Crystal record: Ca2MnCl6 (R-3)

Ca2MnCl6 was derived from Ca2MnI6 (R-3; itself a constructed crystal) by replacing I by Cl.

Method
We optimised the atoms and lattice with plane-wave r2SCAN+rVV10 in VASP, keeping the symmetry. We then ran the hybrid HSE06 (Quantum ESPRESSO) on the result. For comparison we relaxed it with rev-vdW-DF2 (VASP).

Computing times, on virtual CPUs of a shared Intel Xeon server
Method | k-points | One run
r2SCAN+rVV10 (VASP) | 4×4×4 | not given
rev-vdW-DF2 (VASP) | 4×4×4 | not given
HSE06 (Quantum ESPRESSO) | 3×3×3 | 17 min on 16 CPUs
PBEsol+DMFT (w2dynamics) | 6×6×6 | not given
One run is the wall time to compute the 9-atom cell from scratch, at fixed geometry with those k-points, plus any analysis of its bands, orbitals and charges, which differs between methods. DMFT's k-points and times are for primitive cells, which can have fewer atoms, and one run covers its bands and all the iterations of its loop.

The HSE06 k-mesh misses a band edge, which was reached by a step of 0.08 eV along the r2SCAN+rVV10 bands. The formation energy's elemental references include antiferromagnetic fcc Mn. The spins were started parallel, and another order may lie lower.

Structure
The crystal is trigonal, R-3 (No. 148, hexagonal axes), with a = 6.812 Å, c = 17.251 Å. Its sites are Ca 6c (0, 0, 0.3288); Mn 3a (0, 0, 0); Cl 18f (0.3584, 0.0167, 0.2519). Ca has 6 Cl at 2.73 to 2.74 Å; Mn has 6 Cl at 2.55 Å.

Stability
At 0 K, BEEF-vdW in the program VASP finds no imaginary vibration at the zone centre.

Properties
Property | r2SCAN+rVV10 | HSE06 | rev-vdW-DF2
Band gap (eV) | 3.67 | 5.43 | 2.29
Formation energy (eV/atom) | −2.380 | n/a | −2.102
Spin moment per atom (μB) | 0.56 | 0.56 | 0.56
Volume per atom (Å³) | 25.68 | n/a | 25.63
Bulk modulus (GPa) | 20 | n/a | 19
Harmonic-mean electron mass (m_e) | 2.659 | n/a | n/a

In r2SCAN+rVV10 the valence edge is mainly Mn d and Cl p; the conduction edge is mainly Mn d. Local-orbital LDA in the program SIESTA disagrees on the volume per atom, giving 22.80 Å³. BEEF-vdW in the program VASP disagrees on the volume per atom, giving 28.23 Å³. Dynamical mean-field theory (PBEsol+DMFT in w2dynamics; U = 6.8 eV and J = 0.76 eV on Mn d; a static U of 4 eV on Cl p) describes the paramagnet at 600 K. Such results depend on U and J, and a gap is typically 0.6 eV off. The paramagnet is an insulator, whose states are 44% Mn d just below the gap and 12% just above. It has a gap of about 5.5 eV and unscreened d moments of up to 4.9 μB.